Relaxed structures from a DFT study of these cases:
- a regular C-C bond with added 2 H near the interface of SiO2 on the polar faces of 4H-SiC (model 4)
- a regular C-C bond near the interface of SiO2 on the polar faces of 4H-SiC (model 4)

They can include metastable forms and reference structures, such as a clean host or a free molecule. Learned potentials proposed many of the starting structures, and made any amorphous part.

A periodic cell (C92H10O62Si118, charge +4), relaxed in r2SCAN:
282
Lattice="11.0972 0 0 -0.4268 11.089 0 -0.2095 -0.4619 25.8273" pbc="T T T"
C 8.887 4.124 0.631
C 10.215 9.215 0.552
C 1.645 0.394 0.7
C 9.74 1.124 0.71
C 6.718 1.917 0.681
C 0.762 3.329 0.704
C 7.176 9.966 0.667
C 4.181 10.667 0.73
C 3.771 2.575 0.821
C 5.925 4.716 0.801
C 2.948 5.535 0.773
C -0.042 6.28 0.755
C 8.049 7.032 0.781
C 5.072 7.737 0.814
C 2.182 8.562 0.751
Si 6.317 0.152 1.237
Si 8.92 10.46 1.239
Si 0.352 1.608 1.329
Si 8.456 2.374 1.281
Si 2.48 3.818 1.339
Si 10.595 4.57 1.326
Si 4.648 6.007 1.345
Si 1.681 6.79 1.289
Si 9.771 7.52 1.296
Si 0.806 9.748 1.297
Si 3.349 0.842 1.359
Si 7.63 5.305 1.357
Si 6.772 8.239 1.362
Si 5.447 3.057 1.501
Si 3.843 8.972 1.496
C 6.353 0.128 3.188
C 0.366 1.599 3.229
C 8.475 2.351 3.205
C 2.493 3.813 3.249
C 10.605 4.559 3.23
C 1.665 6.791 3.214
C 9.767 7.524 3.214
C 0.798 9.725 3.21
C 8.913 10.462 3.176
C 3.357 0.846 3.259
C 5.48 3.06 3.343
C 7.628 5.295 3.257
C 4.659 6.018 3.258
C 6.779 8.257 3.258
C 3.812 8.985 3.339
Si 1.645 0.362 3.844
Si 9.753 1.104 3.819
Si 0.785 3.325 3.847
Si 2.935 5.543 3.842
Si -0.05 6.292 3.828
Si 10.186 9.239 3.83
Si 7.205 9.986 3.826
Si 6.784 1.833 3.861
Si 3.762 2.574 3.888
Si 8.907 4.063 3.853
Si 5.929 4.799 3.889
Si 8.064 7.025 3.853
Si 5.089 7.743 3.893
Si 2.078 8.498 3.863
Si 4.232 10.725 3.871
C 9.755 1.102 5.741
C 2.933 5.543 5.749
C -0.055 6.283 5.741
C 10.185 9.241 5.742
C 7.203 9.983 5.747
C 1.648 0.363 5.752
C 6.784 1.837 5.77
C 3.778 2.577 5.781
C 0.788 3.321 5.752
C 8.909 4.056 5.761
C 5.93 4.8 5.782
C 8.058 7.019 5.762
C 5.078 7.753 5.786
C 2.074 8.501 5.763
C 4.225 10.721 5.771
Si 8.058 0.608 6.379
Si 5.075 1.348 6.381
Si 2.066 2.092 6.364
Si 10.184 2.823 6.37
Si 7.208 3.563 6.383
Si 4.214 4.31 6.362
Si 1.222 5.048 6.352
Si 9.337 5.784 6.365
Si 6.352 6.523 6.389
Si 3.361 7.266 6.37
Si 0.366 8.008 6.365
Si 8.479 8.748 6.365
Si 5.503 9.486 6.383
Si 2.51 10.227 6.367
Si 10.609 10.964 6.359
C -0.059 -0.12 8.281
C 8.056 0.608 8.305
C 5.076 1.343 8.3
C 2.07 2.099 8.275
C 10.185 2.821 8.306
C 7.208 3.563 8.31
C 4.219 4.305 8.268
C 1.225 5.046 8.265
C 9.332 5.781 8.283
C 6.34 6.522 8.301
C 3.361 7.264 8.283
C 0.365 8.008 8.283
C 8.475 8.745 8.285
C 5.5 9.485 8.312
C 2.511 10.227 8.285
Si 3.788 2.58 8.838
Si 1.655 0.375 8.861
Si 9.755 1.092 8.911
Si 6.78 1.838 8.904
Si 0.795 3.333 8.877
Si 8.917 4.062 8.905
Si 5.918 4.793 8.88
Si 2.936 5.532 8.852
Si -0.055 6.274 8.866
Si 8.046 7.015 8.88
Si 5.062 7.761 8.903
Si 2.082 8.497 8.875
Si 10.18 9.247 8.879
Si 7.21 9.975 8.917
Si 4.214 10.708 8.905
C 3.791 2.574 10.742
C 1.658 0.388 10.773
C 6.777 1.837 10.847
C 0.797 3.337 10.83
C 5.91 4.786 10.818
C 2.943 5.518 10.761
C -0.049 6.272 10.771
C 8.037 7.01 10.783
C 5.058 7.764 10.832
C 2.083 8.49 10.779
C 10.185 9.251 10.786
C 7.21 9.978 10.848
C 9.748 1.088 10.85
C 8.921 4.063 10.854
C 4.212 10.705 10.86
Si 2.533 3.796 11.334
Si 9.762 7.511 11.335
Si 0.809 9.74 11.35
Si 3.363 0.875 11.357
Si 0.361 1.597 11.388
Si 5.471 3.054 11.362
Si 10.629 4.59 11.449
Si 7.616 5.29 11.403
Si 4.626 6.035 11.389
Si 1.665 6.752 11.355
Si 6.779 8.254 11.429
Si 6.357 0.107 11.47
Si 8.485 2.336 11.456
Si 3.756 8.972 11.472
Si 8.915 10.44 11.501
C 1.708 6.683 13.218
C 9.757 7.498 13.172
C 0.859 9.795 13.204
C 0.342 1.602 13.281
C 4.608 6.033 13.303
C 6.788 8.244 13.345
C 6.356 0.108 13.387
C 3.413 1.093 13.406
C 8.45 2.345 13.406
C 5.242 2.982 13.42
C 2.69 3.622 13.354
C 7.564 5.256 13.35
C 3.775 2.555 13.531
C 10.668 4.599 13.543
C 3.738 8.984 13.474
C 8.926 10.412 13.588
Si 1.653 0.403 13.846
Si 0.871 3.262 13.847
Si 5.795 4.766 13.846
Si 8.104 7.024 13.827
Si 8.883 4.08 13.914
Si 2.943 5.474 13.893
Si 5.096 7.73 13.922
Si 1.915 8.428 13.95
Si 9.766 1.102 13.99
Si 6.725 1.818 13.997
Si 0.017 6.493 13.97
Si 10.358 9.105 13.961
Si 4.21 10.756 13.985
Si 7.141 9.936 14.098
C 0.394 8.022 15.178
O 1.47 0.383 15.507
O 2.79 5.353 15.538
O 8.421 6.936 15.459
O 5.385 7.469 15.543
O 10.044 1.345 15.637
O 6.942 1.98 15.627
O 0.969 2.971 15.648
O 5.595 4.854 15.619
O 4.222 10.707 15.623
O 8.566 4.309 15.732
O 6.727 9.886 15.722
H 1.704 3.392 16.131
Si 0.451 1.392 16.234
H 5.579 4.012 16.209
H 8.84 3.558 16.292
H 0.4 8.086 16.26
Si 8.431 5.847 16.614
Si 5.553 6.309 16.614
Si 5.403 10.238 16.646
Si 6.684 1.871 17.228
Si 2.832 5.538 17.162
O 5.49 3.006 17.401
O 6.987 6.034 17.354
O 9.748 5.678 17.469
O 1.358 6.083 17.506
O 4.231 6.319 17.516
O 6.149 0.424 17.588
O 4.855 9.181 17.748
O 0.59 1.444 17.788
O 3.152 4.107 17.857
O 7.991 2.114 18.149
Si -0.058 6.205 18.331
Si 4.435 3.426 18.634
O -0.426 7.75 18.595
O 10.504 10.375 19.137
Si 0.235 0.855 19.285
O 3.795 2.162 19.313
Si 4.58 9.553 19.342
O 3.936 -0.338 19.512
O 5.381 4.289 19.617
O 0.034 5.183 19.58
Si -0.027 8.94 19.647
O 1.579 8.953 19.7
O 10.091 1.783 19.762
Si 8.472 1.989 19.763
O 5.995 9.904 19.961
O 1.602 0.948 20.125
O 4.022 8.27 20.146
Si 3.227 0.936 20.195
O 2.213 6.426 20.175
O 7.907 3.408 20.328
O 7.884 0.762 20.627
Si 2.513 7.973 20.603
Si 6.432 3.906 20.846
Si 1.084 5.414 20.797
O 8.316 9.336 20.935
O -0.501 8.482 21.113
Si 7.066 10.332 21.067
O 1.841 4.127 21.41
O 5.805 2.6 21.537
O 3.658 1.136 21.734
O 8.555 6.779 21.69
O 6.529 5.175 21.817
Si 9.156 8.276 21.817
O 0.395 6.159 22.042
O 2.135 8.188 22.167
Si 4.602 2.184 22.523
O 6.537 10.079 22.57
Si 7.477 6.128 22.73
O 3.847 3.55 22.937
Si 2.479 4.369 22.918
Si 1.39 7.02 23.042
O 2.623 5.956 23.29
O 6.62 7.394 23.346
O 9.177 8.558 23.416
Si 6.232 8.958 23.722
O 5.236 1.542 23.864
O 8.218 5.182 23.853
O 4.626 9.049 23.923
O 7.67 2.556 24.029
O 2.966 -0.327 24.127
O 0.963 1.428 24.094
O 10.139 3.306 24.074
O 1.518 3.903 24.095
O -0.015 10.052 24.059
O 0.325 7.464 24.169
Si 10.375 8.682 24.519
Si 8.659 3.749 24.56
Si 1.465 0.009 24.667
Si 0.473 2.85 24.684
Si 6.294 2.28 24.856
Si 3.46 9.639 24.862
O 7.03 9.476 25.036
O 5.753 3.837 25.21
O 2.449 8.337 25.186
H 9.538 0.673 25.436
H 2.777 5.084 25.51
H -0.258 5.8 25.487
H 7.803 6.569 25.516
H 4.802 7.28 25.548
H 3.628 2.125 25.554

A periodic cell (C92H10O62Si118, charge +4), relaxed in r2SCAN:
282
Lattice="11.0972 0 0 -0.4268 11.089 0 -0.2095 -0.4619 25.8273" pbc="T T T"
C 10.223 9.209 0.54
C 8.884 4.123 0.627
C 7.182 9.958 0.638
C 1.65 0.391 0.691
C 9.741 1.127 0.697
C 6.715 1.921 0.675
C 0.76 3.328 0.695
C -0.044 6.276 0.74
C 2.196 8.562 0.73
C 4.189 10.668 0.722
C 3.767 2.577 0.809
C 5.925 4.707 0.777
C 2.95 5.533 0.76
C 8.048 7.035 0.768
C 5.068 7.734 0.807
Si 6.312 0.168 1.243
Si 8.925 10.469 1.239
Si 0.35 1.614 1.328
Si 8.45 2.381 1.282
Si 2.468 3.82 1.339
Si 10.588 4.57 1.326
Si 1.672 6.794 1.286
Si 9.769 7.528 1.295
Si 0.795 9.76 1.301
Si 3.343 0.849 1.361
Si 7.63 5.313 1.356
Si 4.638 6.015 1.353
Si 6.765 8.244 1.363
Si 5.436 3.056 1.501
Si 3.846 8.988 1.505
C 6.354 0.129 3.179
C 0.366 1.597 3.22
C 8.474 2.35 3.196
C 2.49 3.812 3.241
C 10.604 4.557 3.222
C 7.623 5.296 3.245
C 4.657 6.017 3.25
C 1.663 6.792 3.201
C 9.766 7.522 3.201
C 6.777 8.258 3.247
C 0.798 9.725 3.2
C 8.913 10.461 3.163
C 3.358 0.847 3.251
C 5.477 3.06 3.335
C 3.812 8.988 3.335
Si 9.755 1.1 3.831
Si -0.048 6.285 3.84
Si 10.188 9.231 3.84
Si 7.208 9.981 3.841
Si 1.65 0.36 3.86
Si 6.788 1.831 3.875
Si 3.765 2.571 3.905
Si 0.788 3.319 3.862
Si 8.909 4.056 3.862
Si 5.931 4.792 3.906
Si 2.937 5.535 3.858
Si 8.067 7.019 3.864
Si 5.093 7.737 3.908
Si 2.082 8.492 3.881
Si 4.236 10.724 3.89
C 1.645 0.367 5.748
C 9.748 1.105 5.729
C 0.784 3.321 5.748
C 8.902 4.06 5.748
C 2.927 5.545 5.744
C -0.059 6.286 5.732
C 10.181 9.244 5.729
C 7.196 9.986 5.738
C 6.777 1.84 5.763
C 3.773 2.58 5.778
C 5.922 4.803 5.778
C 8.052 7.023 5.751
C 5.07 7.757 5.78
C 2.071 8.502 5.759
C 4.222 10.727 5.77
Si 8.055 0.608 6.394
Si 5.07 1.352 6.411
Si 2.068 2.094 6.394
Si 10.179 2.822 6.386
Si 7.206 3.563 6.402
Si 4.21 4.307 6.391
Si 1.219 5.046 6.373
Si 9.335 5.784 6.379
Si 6.349 6.525 6.405
Si 3.357 7.263 6.394
Si 0.363 8.007 6.382
Si 8.476 8.75 6.377
Si 5.498 9.487 6.406
Si 2.508 10.227 6.391
Si 10.606 10.966 6.372
C -0.067 -0.114 8.263
C 8.046 0.61 8.288
C 5.068 1.349 8.308
C 2.072 2.106 8.285
C 10.174 2.823 8.289
C 7.202 3.568 8.299
C 4.212 4.306 8.275
C 1.216 5.047 8.261
C 9.325 5.787 8.272
C 6.332 6.531 8.289
C 3.351 7.261 8.285
C 0.358 8.012 8.276
C 8.466 8.755 8.27
C 5.487 9.49 8.31
C 2.503 10.229 8.283
Si 1.641 0.381 8.882
Si 9.743 1.097 8.923
Si 6.778 1.844 8.93
Si 3.788 2.588 8.904
Si 0.778 3.334 8.905
Si 8.909 4.067 8.924
Si 5.914 4.804 8.903
Si 2.924 5.527 8.89
Si -0.064 6.277 8.886
Si 8.038 7.027 8.886
Si 5.05 7.765 8.926
Si 2.072 8.5 8.899
Si 10.169 9.258 8.887
Si 7.197 9.985 8.934
Si 4.201 10.716 8.942
C 1.638 0.39 10.754
C 9.733 1.088 10.827
C 6.787 1.845 10.825
C 3.804 2.586 10.802
C 0.768 3.334 10.805
C 8.914 4.074 10.834
C 5.915 4.803 10.79
C 2.925 5.502 10.775
C -0.057 6.275 10.766
C 8.032 7.032 10.757
C 5.04 7.764 10.831
C 2.07 8.492 10.783
C 10.171 9.262 10.768
C 7.189 9.988 10.84
C 4.19 10.716 10.868
Si 9.755 7.524 11.33
Si 3.323 0.888 11.409
Si 0.338 1.599 11.398
Si 5.519 3.078 11.428
Si 2.489 3.767 11.396
Si 7.621 5.316 11.401
Si 4.616 6.022 11.402
Si 1.657 6.747 11.376
Si 6.763 8.262 11.433
Si 0.791 9.75 11.351
Si 6.337 0.133 11.482
Si 8.493 2.349 11.475
Si 10.613 4.591 11.483
Si 3.743 8.982 11.493
Si 8.894 10.447 11.51
C 9.76 7.525 13.149
C 1.703 6.677 13.23
C 0.822 9.772 13.198
C 3.279 1.035 13.347
C 0.313 1.593 13.261
C 5.686 3.122 13.337
C 2.523 3.605 13.319
C 7.625 5.347 13.297
C 4.596 6 13.299
C 6.762 8.256 13.33
C 6.316 0.158 13.388
C 8.534 2.366 13.398
C 10.625 4.631 13.503
C 3.719 8.992 13.482
C 8.889 10.411 13.545
H 4.724 2.848 13.785
Si 5.931 4.855 13.841
Si 8.12 7.067 13.837
Si 1.539 0.357 13.888
C 3.153 2.395 13.892
Si 2.914 5.435 13.926
Si 5.074 7.718 13.93
Si 9.766 1.089 14.004
Si 6.871 1.853 14.008
Si 0.713 3.269 13.991
Si 8.864 4.132 14.029
Si -0.005 6.492 13.96
Si 1.89 8.419 13.962
Si 10.325 9.102 13.963
Si 4.161 10.773 14.017
Si 7.101 9.951 14.079
H 3.333 2.462 14.972
C 0.364 8.022 15.177
O 1.435 0.429 15.524
O 2.855 5.36 15.548
O 8.42 7.013 15.456
O 5.373 7.47 15.539
O 10.007 1.189 15.638
O 7.005 1.924 15.638
O 0.803 3.009 15.617
O 8.546 4.375 15.645
O 5.637 4.877 15.586
O 4.196 10.733 15.647
O 6.701 9.895 15.7
Si 0.406 1.521 16.208
H 5.709 4.042 16.161
H 0.365 8.074 16.259
Si 8.465 5.775 16.506
Si 5.594 6.313 16.618
Si 5.405 10.266 16.647
Si 6.772 1.872 17.237
Si 2.868 5.487 17.167
O 7.033 6.034 17.316
O 5.589 3.023 17.408
O 9.784 5.729 17.4
O 1.418 6.09 17.525
O 4.27 6.294 17.519
O 6.168 0.437 17.592
O 4.875 9.189 17.745
O 0.534 1.463 17.777
O 3.22 4.098 17.917
O 8.024 2.05 18.235
Si -0.04 6.201 18.269
Si 4.522 3.426 18.625
O -0.377 7.75 18.596
O -0.561 10.38 19.167
Si 0.259 0.872 19.257
O 3.924 2.154 19.342
Si 4.597 9.557 19.328
O 3.513 10.737 19.498
O 5.453 4.285 19.638
O 0.046 5.2 19.552
Si 0.003 8.939 19.636
O 1.608 8.953 19.726
O 10.135 1.767 19.849
Si 8.522 1.975 19.81
O 5.998 9.938 19.971
O 1.645 0.982 20.081
Si 3.259 0.943 20.159
O 2.256 6.417 20.214
O 4.058 8.279 20.165
O 7.964 3.392 20.407
Si 2.547 7.97 20.603
O 7.928 0.764 20.713
Si 1.089 5.411 20.759
Si 6.477 3.891 20.858
O 8.3 9.303 20.938
O -0.484 8.482 21.114
Si 7.08 10.336 21.065
O 1.83 4.12 21.407
O 5.833 2.604 21.584
O 3.668 1.117 21.724
O 8.577 6.76 21.706
Si 9.173 8.263 21.793
O 6.542 5.154 21.857
O 0.399 6.143 22.028
O 2.161 8.184 22.18
Si 4.596 2.174 22.503
O 6.543 10.065 22.578
Si 7.494 6.115 22.727
Si 2.473 4.364 22.897
O 3.828 3.524 22.957
Si 1.396 7.003 23.005
O 2.624 5.944 23.302
O 6.641 7.375 23.38
O 9.182 8.55 23.409
Si 6.249 8.94 23.701
O 5.212 1.534 23.874
O 8.235 5.186 23.879
O 4.645 9.019 23.949
O 7.665 2.551 24.038
O 2.976 -0.334 24.124
O 0.975 1.426 24.093
O 10.133 3.281 24.077
O 1.514 3.912 24.097
O -0.008 10.047 24.06
O 0.348 7.455 24.164
Si 8.66 3.744 24.545
Si 10.389 8.665 24.485
Si 1.472 0.005 24.648
Si 0.479 2.85 24.663
Si 6.279 2.273 24.833
Si 3.472 9.638 24.846
O 7.03 9.489 25.037
O 5.755 3.843 25.208
O 2.443 8.345 25.196
H 9.54 0.675 25.424
H 3.625 2.125 25.542
H 2.776 5.084 25.496
H -0.253 5.798 25.472
H 7.804 6.565 25.503
H 4.798 7.278 25.541

A periodic cell (C92H10O62Si118, charge +3, net moment 1 μB), relaxed in r2SCAN:
282
Lattice="11.0972 0 0 -0.4268 11.089 0 -0.2095 -0.4619 25.8273" pbc="T T T"
C 8.886 4.123 0.632
C 10.213 9.214 0.552
C 1.644 0.392 0.701
C 9.739 1.123 0.71
C 6.716 1.916 0.68
C 0.761 3.328 0.705
C 7.175 9.964 0.67
C 4.18 10.666 0.73
C 3.77 2.574 0.821
C 5.923 4.715 0.801
C 2.947 5.534 0.772
C -0.043 6.279 0.755
C 8.047 7.031 0.781
C 5.071 7.736 0.815
C 2.181 8.561 0.752
Si 6.315 0.151 1.242
Si 8.919 10.459 1.244
Si 0.351 1.607 1.334
Si 8.454 2.372 1.285
Si 2.479 3.816 1.343
Si 10.594 4.569 1.33
Si 4.646 6.006 1.349
Si 1.681 6.788 1.293
Si 9.77 7.519 1.3
Si 0.806 9.747 1.301
Si 3.349 0.841 1.363
Si 7.629 5.304 1.361
Si 6.771 8.238 1.367
Si 5.446 3.056 1.504
Si 3.842 8.97 1.499
C 6.351 0.127 3.188
C 0.365 1.597 3.229
C 8.473 2.35 3.205
C 2.492 3.812 3.249
C 10.604 4.557 3.23
C 1.664 6.79 3.214
C 9.766 7.523 3.213
C 0.797 9.724 3.209
C 8.913 10.461 3.175
C 3.356 0.845 3.259
C 5.479 3.059 3.343
C 7.627 5.294 3.257
C 4.658 6.016 3.258
C 6.778 8.256 3.257
C 3.811 8.984 3.339
Si 9.752 1.103 3.824
Si 2.934 5.541 3.849
Si -0.051 6.29 3.832
Si 10.185 9.238 3.834
Si 7.204 9.985 3.831
Si 1.644 0.361 3.851
Si 6.782 1.832 3.868
Si 3.761 2.573 3.894
Si 0.785 3.324 3.853
Si 8.906 4.062 3.858
Si 5.928 4.798 3.895
Si 8.063 7.024 3.858
Si 5.088 7.742 3.898
Si 2.078 8.497 3.868
Si 4.231 10.725 3.877
C 9.753 1.102 5.738
C 2.932 5.542 5.749
C -0.056 6.282 5.74
C 10.184 9.241 5.74
C 7.202 9.982 5.744
C 1.647 0.363 5.751
C 6.782 1.836 5.77
C 3.777 2.576 5.78
C 0.788 3.32 5.751
C 8.907 4.055 5.76
C 5.928 4.799 5.782
C 8.057 7.018 5.759
C 5.077 7.753 5.783
C 2.074 8.5 5.762
C 4.225 10.721 5.771
Si 8.057 0.607 6.384
Si 5.072 1.349 6.392
Si 2.067 2.092 6.375
Si 10.183 2.822 6.375
Si 7.206 3.562 6.39
Si 4.212 4.307 6.373
Si 1.222 5.047 6.358
Si 9.336 5.783 6.368
Si 6.351 6.523 6.393
Si 3.36 7.265 6.375
Si 0.365 8.008 6.369
Si 8.478 8.748 6.368
Si 5.502 9.485 6.388
Si 2.51 10.227 6.374
Si 10.608 10.964 6.364
C -0.059 -0.12 8.276
C 8.055 0.607 8.301
C 5.073 1.344 8.302
C 2.072 2.1 8.278
C 10.184 2.82 8.301
C 7.207 3.562 8.308
C 4.217 4.301 8.271
C 1.224 5.045 8.263
C 9.331 5.781 8.28
C 6.339 6.522 8.297
C 3.36 7.264 8.279
C 0.365 8.008 8.281
C 8.474 8.745 8.282
C 5.5 9.484 8.307
C 2.511 10.227 8.283
Si 1.655 0.376 8.871
Si 9.755 1.092 8.913
Si 6.777 1.837 8.915
Si 3.787 2.579 8.87
Si 0.794 3.331 8.887
Si 8.915 4.06 8.906
Si 5.916 4.792 8.89
Si 2.937 5.53 8.861
Si -0.055 6.273 8.867
Si 8.044 7.015 8.88
Si 5.061 7.761 8.905
Si 2.083 8.498 8.878
Si 10.179 9.248 8.88
Si 7.208 9.977 8.919
Si 4.215 10.708 8.917
C 1.659 0.387 10.764
C 9.749 1.088 10.848
C 6.777 1.837 10.838
C 3.791 2.572 10.764
C 0.794 3.336 10.818
C 8.919 4.063 10.848
C 5.909 4.786 10.808
C 2.941 5.517 10.754
C -0.05 6.272 10.767
C 8.037 7.012 10.777
C 5.058 7.762 10.829
C 2.082 8.491 10.776
C 10.184 9.252 10.782
C 7.209 9.979 10.848
C 4.213 10.702 10.849
Si 9.762 7.513 11.331
Si 0.81 9.747 11.347
Si 3.364 0.871 11.409
Si 0.368 1.597 11.388
Si 5.472 3.053 11.41
Si 2.531 3.794 11.376
Si 10.63 4.585 11.442
Si 7.61 5.291 11.396
Si 4.624 6.029 11.386
Si 1.669 6.751 11.351
Si 6.776 8.256 11.426
Si 6.35 0.112 11.471
Si 8.48 2.333 11.451
Si 3.758 8.976 11.469
Si 8.914 10.442 11.5
C 1.705 6.688 13.213
C 9.755 7.504 13.166
C 0.853 9.795 13.201
C 0.354 1.606 13.282
C 2.664 3.652 13.332
C 7.568 5.266 13.341
C 4.607 6.025 13.301
C 6.785 8.247 13.342
C 6.347 0.117 13.391
C 3.402 1.052 13.373
C 8.455 2.348 13.4
C 5.282 2.995 13.393
C 10.663 4.603 13.535
C 3.738 8.979 13.47
C 3.774 2.563 13.631
C 8.924 10.419 13.586
Si 1.675 0.4 13.849
Si 0.883 3.279 13.839
Si 5.803 4.752 13.832
Si 8.103 7.027 13.818
Si 8.883 4.085 13.893
Si 2.931 5.464 13.888
Si 5.09 7.723 13.915
Si 1.913 8.429 13.939
Si 9.774 1.112 13.982
Si 6.721 1.839 13.994
Si 0.015 6.495 13.959
Si 10.357 9.109 13.954
Si 4.186 10.762 13.982
Si 7.134 9.946 14.09
C 0.39 8.021 15.173
O 1.461 0.379 15.514
O 2.804 5.38 15.544
O 8.422 6.94 15.453
O 5.383 7.47 15.542
O 10.042 1.364 15.634
O 6.96 1.971 15.634
O 5.601 4.86 15.618
O 4.221 10.692 15.627
O 0.979 2.979 15.655
O 8.567 4.314 15.723
O 6.734 9.883 15.722
H 1.768 3.346 16.093
Si 0.451 1.404 16.223
H 5.584 4.018 16.186
H 8.842 3.555 16.273
H 0.399 8.085 16.255
Si 8.436 5.846 16.6
Si 5.559 6.308 16.608
Si 5.407 10.232 16.637
Si 6.689 1.86 17.225
Si 2.845 5.544 17.159
O 5.5 2.994 17.417
O 6.996 6.037 17.351
O 9.753 5.683 17.461
O 1.373 6.093 17.522
O 4.247 6.318 17.529
O 6.154 0.412 17.592
O 0.578 1.445 17.785
O 4.862 9.178 17.752
O 3.16 4.112 17.86
O 7.992 2.1 18.161
Si -0.053 6.208 18.32
Si 4.442 3.427 18.631
O -0.426 7.751 18.599
O 10.501 10.376 19.142
Si 0.234 0.858 19.276
O 3.793 2.174 19.326
Si 4.58 9.559 19.335
O 3.933 -0.333 19.506
O 5.383 4.29 19.623
O 0.034 5.192 19.578
Si -0.029 8.941 19.646
O 1.577 8.956 19.706
O 10.092 1.781 19.773
Si 8.473 1.985 19.766
O 5.987 9.914 19.973
O 1.601 0.949 20.121
Si 3.225 0.94 20.191
O 2.219 6.429 20.186
O 4.021 8.281 20.151
O 7.909 3.404 20.337
O 7.89 0.762 20.643
Si 2.514 7.978 20.606
Si 6.432 3.904 20.846
Si 1.082 5.42 20.793
O 8.307 9.329 20.937
O -0.504 8.486 21.114
Si 7.064 10.333 21.072
O 1.834 4.129 21.41
O 5.804 2.6 21.542
O 3.655 1.133 21.733
O 8.557 6.775 21.695
O 6.53 5.172 21.821
Si 9.155 8.275 21.818
O 0.393 6.162 22.042
O 2.135 8.192 22.172
Si 4.597 2.183 22.522
O 6.539 10.079 22.578
Si 7.478 6.124 22.732
O 3.839 3.548 22.936
Si 2.472 4.369 22.916
Si 1.388 7.022 23.042
O 2.62 5.955 23.291
O 6.62 7.391 23.347
O 9.176 8.56 23.417
Si 6.232 8.956 23.725
O 5.231 1.543 23.865
O 8.22 5.179 23.855
O 4.625 9.046 23.923
O 7.666 2.555 24.03
O 2.965 -0.331 24.127
O 0.966 1.428 24.094
O 10.136 3.298 24.075
O 1.511 3.904 24.092
O -0.017 10.053 24.06
O 0.322 7.465 24.169
Si 10.373 8.683 24.522
Si 8.657 3.745 24.564
Si 1.465 0.008 24.671
Si 0.472 2.848 24.687
Si 6.29 2.279 24.858
Si 3.459 9.636 24.864
O 7.029 9.471 25.039
O 5.752 3.837 25.209
O 2.447 8.335 25.185
H 9.537 0.672 25.437
H 2.776 5.082 25.51
H -0.259 5.798 25.487
H 7.801 6.569 25.516
H 4.801 7.278 25.549
H 3.626 2.123 25.554
